Relaxed structures from a DFT study of an O vacancy holding one H in amorphous In-Ga oxide (In:Ga = 3:1)

They can include metastable forms and reference structures, such as a clean host or a free molecule. Learned potentials proposed many of the starting structures, and made any amorphous part.

A periodic cell (Ga18HIn54O107, charge +1), relaxed in HSE06:
180
Lattice="13.2457 0 0 0 13.2457 0 0 0 13.2457" pbc="T T T"
O 10.015 4.931 0.102
In 3.601 8.249 0.056
O 6.511 1.201 0.321
O 1.846 11.336 0.283
In 13.041 11.312 0.322
O 3.529 0.211 0.374
Ga 7.151 8.384 0.473
In 12.037 4.963 0.624
In 12.881 1.691 0.709
O 11.403 10.024 0.728
O 3.436 6.158 0.893
O 6.482 3.774 0.993
O 3.555 3.298 1.124
In 8.12 5.146 1.114
O 11.84 13.147 1.116
In 9.697 0.424 1.316
O 9.045 2.458 1.432
O 0.977 5.107 1.474
In 5.328 13.127 1.611
In 12.204 8.207 1.725
In 9.329 10.123 1.813
O 1.209 1.194 1.944
O 1.001 8.489 1.912
O 8.558 12.065 1.858
In 2.158 12.555 1.917
Ga 7.241 2.327 1.99
O 12.194 3.317 1.98
In 4.788 4.91 2.039
O 3.929 8.833 1.997
O 7.4 9.033 2.147
O 11.777 6.228 2.295
O 6.593 5.994 2.441
In 2.033 6.8 2.528
O 0.293 11.509 2.519
In 2.861 2.257 2.778
O 10.313 8.432 2.796
O 9.362 4.96 2.949
O 3.716 0.39 3.011
O 6.681 0.862 3.02
O 5.634 11.562 3.019
Ga 4.468 10.162 3.066
In 10.388 3.03 3.236
Ga 0.205 4.338 3.166
In 11.935 12.652 3.237
O 10.366 0.898 3.333
Ga 10.3 6.544 3.408
O 2.906 11.145 3.509
O 10.619 11.052 3.489
O 4.394 3.436 3.646
O 3.642 6.005 3.618
O 7.226 3.302 3.68
In 1.097 9.927 3.683
In 7.546 12.183 3.693
O 1.592 3.307 4.011
O 0.847 5.869 4.033
In 7.015 8.459 4.045
O 12.617 8.711 4.085
In 7.524 5.283 4.186
O 8.648 7.15 4.345
Ga 10.983 9.478 4.304
O 12.324 3.502 4.428
O 7.898 10.284 4.597
In 5.747 2.262 4.72
O 5.093 9.333 4.673
O 2.083 8.456 4.829
In 3.561 12.662 4.923
O 12.5 0.35 4.967
In 3.04 4.459 5.091
In 3.954 7.498 5.063
O 11.089 6.3 5.16
O 6.041 6.847 5.217
O 9.819 2.947 5.297
In 0.048 7.094 5.424
O 2.488 1.092 5.472
In 0.492 2.047 5.516
O 8.551 12.827 5.538
O 5.336 0.362 5.57
O 0.793 10.92 5.659
In 10.454 0.89 5.846
O 10.306 9.233 5.975
In 11.509 4.293 6.097
O 4.508 3.394 6.287
O 8.1 5.334 6.277
O 2.865 6.099 6.315
In 9.514 7.249 6.268
In 8.783 10.737 6.387
O 6.858 2.453 6.598
O 3.423 11.323 6.627
In 1.95 9.539 6.74
In 13.199 12.443 6.725
In 7.009 0.262 6.779
O 11.997 2.233 6.842
In 5.147 10.117 6.781
O 1.674 3.329 6.896
Ga 6.767 6.511 6.901
O 12.998 5.565 7.006
O 0.258 8.368 7.015
O 11.094 12.314 6.977
H 0.779 0.755 7.12
In 8.702 3.385 7.056
O 3.911 8.469 7.07
In 3.275 1.972 7.211
O 7.722 8.016 7.338
O 6.784 11.227 7.259
O 9.346 1.438 7.725
Ga 5.857 3.694 7.736
O 10.458 4.285 7.897
O 5.564 5.577 7.878
Ga 1.032 4.657 8.011
In 3.727 6.582 8.121
O 10.326 7.371 8.191
In 11.959 8.647 8.261
O 9.274 10.459 8.38
Ga 10.664 11.635 8.647
O 3.648 0.603 8.683
In 2.974 11.921 8.713
O 0.815 12.216 8.72
O 6.711 0.259 8.776
In 11.25 2.298 8.772
O 7.525 3.842 8.774
O 4.723 2.867 8.919
O 2.528 5.145 9.038
O 2.117 9.707 9.049
O 4.664 10.54 9
In 11.492 5.716 9.07
O 12.003 10.46 9.126
O 13.025 4.315 9.348
In 8.648 8.425 9.259
In 6.485 11.471 9.501
O 12.662 7.324 9.722
In 8.48 1.028 9.753
O 10.358 13.077 9.753
Ga 5.106 1.163 9.877
O 12.885 1.814 9.929
O 4.398 7.558 9.856
Ga 3.713 9.251 9.997
Ga 8.343 4.741 10.144
O 7.741 6.592 10.136
O 9.779 2.573 10.238
In 0.57 10.654 10.201
O 7.363 9.719 10.329
In 3.722 4.091 10.388
O 10.094 5.311 10.539
In 0.75 0.301 10.578
O 2.223 12.083 10.776
O 5.071 12.715 10.791
O 6.777 1.52 10.941
O 9.958 8.483 10.971
In 5.955 6.825 11.105
O 7.794 12.263 11.146
In 0.186 3.471 11.203
O 4.311 2.242 11.365
O 5.295 4.9 11.401
Ga 10.806 12.772 11.523
In 0.115 7.419 11.624
Ga 8.434 10.562 11.602
O 10.232 11.025 11.687
O 12.623 12.361 11.678
O 8.009 4.017 11.844
O 13.023 9.572 11.771
O 3.566 9.704 11.752
O 2.224 4.027 11.874
In 9.779 6.69 12.055
Ga 11.138 9.414 12.119
Ga 6.447 13.144 12.13
O 0.005 5.384 12.228
O 1.025 1.61 12.258
In 9.838 2.992 12.294
In 6.185 3.074 12.253
O 2.014 7.191 12.328
In 3.657 11.747 12.305
O 9.893 0.783 12.51
O 11.919 3.005 12.613
O 5.64 7.987 12.764
In 2.933 2.066 12.885
O 11.587 7.587 12.909
Ga 1.961 5.441 13.095
O 8.08 6.861 13.217
O 8.418 9.654 13.165
O 5.625 11.822 13.22

A periodic cell (Ga18HIn54O107, charge +1), relaxed in r2SCAN:
180
Lattice="13.2457 0 0 0 13.2457 0 0 0 13.2457" pbc="T T T"
In 3.599 8.277 0.044
O 10.021 4.977 0.161
O 1.799 11.396 0.207
In 12.976 11.358 0.293
O 3.493 0.222 0.43
O 6.495 1.204 0.351
Ga 7.165 8.454 0.45
In 12.073 5.047 0.638
O 11.331 10.067 0.637
In 12.809 1.765 0.923
O 3.422 6.153 0.899
O 6.457 3.782 1.018
O 3.553 3.297 1.064
In 8.084 5.189 1.117
O 11.849 13.152 1.166
In 9.739 0.416 1.27
O 9.038 2.444 1.423
O 0.965 5.082 1.48
In 12.196 8.24 1.707
In 5.298 13.108 1.654
In 9.345 10.163 1.821
O 8.544 12.108 1.843
O 1.014 8.486 1.858
In 2.121 12.526 1.927
Ga 7.223 2.317 1.983
In 4.784 4.917 2.038
O 3.921 8.801 2.017
O 1.129 1.159 2.115
O 12.121 3.405 2.071
O 7.404 9.103 2.137
O 11.805 6.259 2.338
O 6.581 6.035 2.444
O 0.269 11.462 2.498
In 2.043 6.811 2.551
In 2.873 2.26 2.714
O 10.306 8.446 2.783
O 6.637 0.877 3.039
O 9.345 4.985 2.966
O 5.652 11.54 3.039
O 3.65 0.379 3.087
Ga 4.484 10.142 3.073
Ga 0.2 4.324 3.215
In 10.299 3.04 3.266
In 11.973 12.655 3.3
O 10.417 0.909 3.352
Ga 10.307 6.554 3.422
O 2.9 11.109 3.484
O 10.639 11.053 3.492
O 4.405 3.419 3.621
O 3.647 5.976 3.629
O 7.282 3.296 3.691
In 1.108 9.883 3.654
In 7.557 12.196 3.723
O 1.613 3.253 4.005
O 0.871 5.831 4.075
In 7.082 8.527 4.073
O 12.62 8.677 4.058
In 7.496 5.308 4.2
Ga 10.987 9.464 4.306
O 8.668 7.17 4.366
O 12.367 3.445 4.504
In 5.758 2.251 4.71
O 5.139 9.31 4.673
O 8.009 10.328 4.68
O 2.1 8.402 4.794
In 3.439 12.625 4.978
O 12.552 0.24 5.112
In 3.006 4.447 5.107
In 3.988 7.467 5.076
O 11.102 6.28 5.176
O 6.062 6.823 5.226
O 9.851 2.946 5.345
In 0.47 2.009 5.495
In 0.043 7.08 5.451
O 8.432 12.976 5.519
O 5.212 0.377 5.555
O 0.806 10.872 5.616
O 2.221 0.842 5.832
In 10.391 0.867 5.901
O 10.388 9.217 6.005
In 11.507 4.278 6.123
O 4.473 3.374 6.28
O 8.096 5.326 6.295
O 2.826 6.098 6.335
In 9.52 7.266 6.302
In 9.035 10.907 6.449
O 6.818 2.423 6.621
O 3.487 11.194 6.566
In 1.991 9.506 6.728
In 12.849 12.073 6.746
In 6.838 0.193 6.803
O 1.662 3.337 6.835
In 5.264 10.041 6.797
O 10.773 12.183 6.788
Ga 6.748 6.484 6.933
O 12.107 2.112 6.951
O 0.273 8.371 7.029
In 8.655 3.379 7.068
O 12.967 5.554 7.089
O 3.944 8.428 7.081
In 3.271 1.965 7.293
O 6.873 11.221 7.296
O 7.687 7.993 7.37
Ga 5.827 3.682 7.74
O 9.395 1.512 7.785
O 10.431 4.296 7.903
O 5.522 5.559 7.899
Ga 0.999 4.577 8.027
In 3.673 6.559 8.156
O 10.361 7.365 8.209
In 11.991 8.688 8.321
O 0.887 12.514 8.345
O 4.061 0.415 8.434
O 9.344 10.289 8.477
In 3.049 11.885 8.594
O 6.802 0.229 8.826
In 11.192 2.38 8.802
O 7.482 3.834 8.798
O 4.694 2.838 8.919
O 12.187 10.658 8.907
O 2.087 9.873 9.04
O 4.718 10.47 8.982
O 2.432 5.133 9.087
In 11.513 5.715 9.071
O 12.927 4.069 9.31
In 8.62 8.362 9.296
Ga 10.512 11.334 9.394
In 1.26 1.025 9.549
In 6.498 11.439 9.534
O 12.743 7.282 9.686
O 10.38 13.126 9.731
In 8.51 1.004 9.809
Ga 5.186 1.12 9.849
O 4.33 7.556 9.889
Ga 3.662 9.269 9.986
Ga 8.386 4.659 10.168
O 7.744 6.538 10.174
O 12.451 1.563 10.315
O 9.677 2.673 10.294
In 0.566 11.064 10.271
In 3.627 3.999 10.379
O 7.374 9.708 10.398
O 10.138 5.265 10.571
O 2.23 12.371 10.58
O 5.097 12.69 10.807
O 10.059 8.367 10.905
O 6.78 1.531 10.974
In 5.923 6.786 11.108
In 0.122 3.449 11.244
O 7.826 12.299 11.205
Ga 11.357 0.295 11.271
O 4.306 2.176 11.345
O 10.31 10.932 11.265
O 5.178 4.878 11.421
In 0.174 7.493 11.597
Ga 8.49 10.614 11.596
O 13.019 9.632 11.652
O 3.494 9.758 11.734
O 12.77 12.437 11.692
O 2.141 3.907 11.932
O 7.967 4.096 11.926
Ga 11.153 9.403 12.05
H 0.687 0.543 12.149
In 9.789 6.673 12.067
O 0.028 5.42 12.186
In 3.587 11.822 12.224
Ga 6.438 13.134 12.174
In 6.143 3.087 12.265
O 2.07 7.168 12.285
In 9.818 3.069 12.376
O 10.086 0.913 12.479
O 0.923 1.456 12.452
O 11.947 3.078 12.727
In 2.925 2.023 12.844
O 5.645 8.024 12.75
O 11.645 7.593 12.918
Ga 1.955 5.428 13.094
O 8.502 9.69 13.142
O 8.095 6.922 13.235
O 5.566 11.822 13.239

A periodic cell (Ga18HIn54O107, charge +1), relaxed in HSE06:
180
Lattice="13.2457 0 0 0 13.2457 0 0 0 13.2457" pbc="T T T"
O 8.149 6.913 0.031
In 3.614 8.271 0.049
O 10.03 4.945 0.145
O 1.766 11.429 0.208
O 6.479 1.198 0.331
In 12.953 11.393 0.315
O 3.479 0.224 0.424
Ga 7.18 8.422 0.466
O 11.348 10.063 0.624
In 12.072 5.022 0.661
In 12.817 1.771 0.932
O 3.418 6.146 0.915
O 6.468 3.771 0.995
O 3.546 3.292 1.076
In 8.093 5.167 1.116
O 11.857 13.172 1.196
In 9.75 0.422 1.291
O 9.034 2.426 1.461
O 0.968 5.069 1.505
In 5.286 13.114 1.64
In 12.192 8.239 1.7
In 9.342 10.162 1.816
O 0.997 8.47 1.89
O 8.57 12.112 1.863
In 2.112 12.538 1.929
Ga 7.216 2.318 1.985
In 4.783 4.911 2.04
O 3.919 8.842 1.993
O 1.143 1.178 2.103
O 12.121 3.398 2.093
O 7.423 9.075 2.151
O 11.781 6.27 2.315
O 6.581 5.994 2.433
O 0.274 11.474 2.515
In 2.031 6.799 2.56
In 2.875 2.266 2.723
O 10.315 8.454 2.774
O 6.621 0.88 3.022
O 9.349 4.983 2.959
O 5.653 11.548 3.013
O 3.639 0.384 3.079
Ga 4.475 10.159 3.075
Ga 0.218 4.317 3.235
In 10.295 3.034 3.268
In 11.976 12.656 3.32
O 10.432 0.911 3.377
Ga 10.303 6.56 3.42
O 10.661 11.049 3.46
O 2.894 11.128 3.492
O 4.412 3.42 3.622
O 3.645 5.987 3.628
O 7.268 3.302 3.69
In 1.104 9.885 3.662
In 7.542 12.206 3.715
O 1.638 3.266 4.024
O 0.85 5.85 4.076
In 7.099 8.552 4.096
O 12.62 8.679 4.079
In 7.506 5.314 4.186
Ga 10.991 9.473 4.291
O 8.675 7.174 4.371
O 12.394 3.444 4.523
In 5.766 2.258 4.715
O 5.14 9.327 4.668
O 7.998 10.356 4.678
O 2.119 8.424 4.793
In 3.438 12.647 4.974
O 12.595 0.25 5.102
In 3.042 4.45 5.105
In 3.996 7.481 5.068
O 11.1 6.278 5.176
O 6.078 6.861 5.22
O 9.866 2.946 5.341
O 5.218 0.383 5.54
In 0.484 2.019 5.514
In 0.015 7.079 5.452
O 8.411 12.979 5.517
O 0.775 10.844 5.633
O 2.233 0.855 5.836
In 10.39 0.876 5.894
O 10.35 9.236 5.965
In 11.515 4.274 6.122
O 4.479 3.36 6.278
O 8.084 5.295 6.261
O 2.88 6.094 6.318
In 9.548 7.293 6.301
In 9.038 10.923 6.436
O 6.822 2.419 6.629
O 3.457 11.217 6.565
In 1.985 9.503 6.72
In 12.854 12.094 6.728
O 10.785 12.193 6.721
In 6.824 0.182 6.797
In 5.218 10.07 6.79
O 1.666 3.327 6.863
Ga 6.77 6.47 6.91
O 12.107 2.103 6.952
O 0.297 8.336 7.041
In 8.66 3.376 7.062
O 12.971 5.535 7.09
O 3.935 8.442 7.076
In 3.277 1.971 7.295
O 6.836 11.214 7.286
O 7.745 7.938 7.383
Ga 5.835 3.681 7.742
O 9.405 1.518 7.777
O 10.441 4.285 7.89
O 5.531 5.56 7.873
Ga 0.997 4.569 8.046
In 3.689 6.558 8.141
O 10.416 7.388 8.199
O 0.862 12.52 8.345
O 4.042 0.421 8.437
In 12.077 8.651 8.389
O 9.315 10.315 8.461
In 3.024 11.896 8.595
O 6.81 0.211 8.814
In 11.198 2.373 8.793
O 7.497 3.86 8.785
O 4.7 2.838 8.918
O 12.168 10.63 8.927
O 2.072 9.886 9.037
O 4.693 10.49 8.984
O 2.454 5.13 9.072
In 11.493 5.699 9.069
O 12.926 4.077 9.334
In 8.637 8.372 9.294
Ga 10.495 11.304 9.415
In 1.245 1.032 9.544
In 6.486 11.435 9.525
O 12.76 7.216 9.717
O 10.358 13.097 9.744
In 8.507 1 9.787
Ga 5.179 1.117 9.846
O 4.305 7.57 9.874
Ga 3.64 9.287 9.983
Ga 8.327 4.726 10.169
O 7.699 6.57 10.177
O 12.451 1.558 10.31
O 9.721 2.609 10.295
In 0.544 11.076 10.278
In 3.625 3.992 10.376
O 7.374 9.712 10.376
O 10.094 5.279 10.549
O 2.212 12.353 10.579
O 5.085 12.695 10.8
O 6.778 1.527 10.948
O 10.054 8.343 10.91
In 5.876 6.797 11.088
O 7.8 12.284 11.21
Ga 11.345 0.31 11.263
In 0.132 3.453 11.256
O 10.28 10.896 11.267
O 4.31 2.187 11.351
O 5.189 4.873 11.383
In 0.181 7.477 11.619
O 13.011 9.6 11.602
Ga 8.462 10.604 11.602
O 3.508 9.753 11.742
O 12.732 12.421 11.698
O 2.146 3.916 11.933
O 7.974 4.074 11.9
Ga 11.162 9.395 12.038
In 9.812 6.662 12.082
H 0.716 0.562 12.157
In 6.157 3.078 12.246
O 0.034 5.413 12.228
In 3.568 11.82 12.226
Ga 6.418 13.129 12.163
In 9.837 3.067 12.337
O 2.066 7.17 12.321
O 10.111 0.926 12.512
O 0.934 1.469 12.464
O 11.966 3.075 12.735
In 2.937 2.03 12.848
O 5.659 7.984 12.764
O 11.649 7.596 12.912
Ga 1.953 5.423 13.114
O 8.477 9.693 13.154
O 5.533 11.833 13.231
